Relaxed structures: AlP0.5Sb0.5/In0.5625Al0.4375As on InAs0.5P0.5(001)

Each layer is strained to the substrate's lattice, and an alloy is one quasirandom cell.

Bulk In0.5625Al0.4375As, strained in its (001) plane (7 Al, 16 As and 9 In atoms), relaxed in r2SCAN+rVV10:
32
Lattice="8.4655 0 0 0 8.4655 0 0 0 11.5933" pbc="T T T"
Al 4.268 4.265 0.772
In 8.43 4.266 0.779
In 4.269 8.428 0.78
In 8.427 8.424 0.786
As 2.215 4.347 2.15
As 6.248 4.234 2.265
As 2.116 8.359 2.292
As 6.346 0 2.406
In 2.132 2.168 3.649
Al 2.133 6.3 3.64
Al 6.332 6.302 3.649
Al 6.332 2.165 3.658
As 4.232 6.248 4.984
As 8.465 6.235 4.957
As 4.343 2.214 5.098
As 8.356 2.223 5.07
Al 4.264 4.267 6.465
Al 8.433 4.265 6.459
In 4.267 8.429 6.469
In 8.426 8.428 6.464
As 2.117 4.236 7.74
As 2.123 0.004 7.943
As 6.348 4.349 7.855
As 6.337 8.363 8.059
In 2.139 2.178 9.393
In 6.33 2.176 9.395
In 2.139 6.293 9.391
Al 6.333 6.3 9.392
As 8.359 6.335 10.78
As 0.003 2.121 10.897
As 4.346 6.235 10.869
As 4.234 2.223 10.985

A superlattice of the two layers (35 Al, 24 As, 13 In, 14 P and 10 Sb atoms), relaxed in r2SCAN:
96
Lattice="8.4655 0 0 0 8.4655 0 0 0 34.2132" pbc="T T T"
Al 8.318 4.22 0.71
Al 8.435 0.018 0.774
Al 4.395 4.252 0.774
Al 4.259 8.451 0.854
P 2.081 0.027 2.068
P 6.38 0.002 2.096
Sb 2.098 4.222 2.142
P 6.384 4.228 2.13
Al 6.47 6.368 3.344
Al 6.372 2.091 3.401
Al 2.102 1.945 3.535
Al 1.965 6.539 3.464
P 4.284 2.043 4.733
P 8.422 2.067 4.739
Sb 4.258 6.391 4.834
P 8.409 6.413 4.765
Al 8.452 4.226 5.941
Al 8.32 0.026 6.096
Al 4.238 4.021 6.102
Al 4.407 0.184 6.259
Sb 2.078 0.062 7.607
P 6.418 0.081 7.586
Sb 2.057 4.166 7.605
Sb 6.401 4.196 7.612
Al 6.366 6.552 8.931
Al 6.516 1.956 9.103
Al 2.118 6.351 9.106
Al 1.917 2.106 9.279
P 8.389 2.049 10.626
Sb 4.273 2.073 10.583
Sb 4.303 6.414 10.602
Sb 8.41 6.398 10.613
Al 8.287 4.06 11.948
Al 8.446 0.159 12.136
Al 4.445 4.229 12.094
Al 4.24 0.029 12.258
Sb 2.083 4.206 13.373
P 2.079 0.078 13.468
P 6.38 0.062 13.473
P 6.419 4.181 13.457
Al 6.502 6.363 14.635
Al 1.948 6.502 14.737
Al 6.355 2.114 14.818
Al 2.125 2.02 14.903
P 8.424 6.393 16.044
P 8.449 2.081 16.074
Sb 4.259 6.286 16.071
P 4.259 2.168 16.15
In 8.452 4.237 17.487
Al 4.252 4.099 17.588
In 8.409 8.464 17.593
In 4.287 0.091 17.686
As 6.279 4.198 19.045
As 2.193 4.288 18.964
As 2.092 8.386 19.138
As 6.375 0.016 19.279
Al 2.131 6.284 20.446
In 2.096 2.161 20.544
Al 6.36 2.174 20.527
Al 6.335 6.277 20.468
As 0 6.218 21.803
As 4.231 6.234 21.82
As 4.345 2.213 21.956
As 8.344 2.218 21.989
Al 4.264 4.264 23.337
In 4.27 8.418 23.34
Al 8.432 4.271 23.352
In 8.422 8.402 23.359
As 2.12 4.239 24.633
As 6.343 4.351 24.755
As 2.128 8.463 24.847
As 6.329 8.354 24.97
In 2.139 2.187 26.307
In 6.33 2.18 26.32
In 2.138 6.282 26.31
Al 6.329 6.289 26.319
As 8.359 6.31 27.721
As 0.007 2.139 27.841
As 4.341 6.212 27.806
As 4.228 2.239 27.928
In 4.252 8.419 29.288
In 8.439 8.418 29.304
Al 4.266 4.269 29.356
In 8.425 4.266 29.375
As 2.22 4.36 30.773
As 2.121 8.343 30.833
As 6.237 4.24 30.893
As 6.337 8.459 30.894
In 2.152 2.136 32.223
Al 6.316 2.097 32.219
Al 6.329 6.369 32.239
Al 2.137 6.334 32.271
As 8.353 2.109 33.614
As 4.258 6.372 33.65
As 8.443 6.355 33.599
As 4.348 2.097 33.719
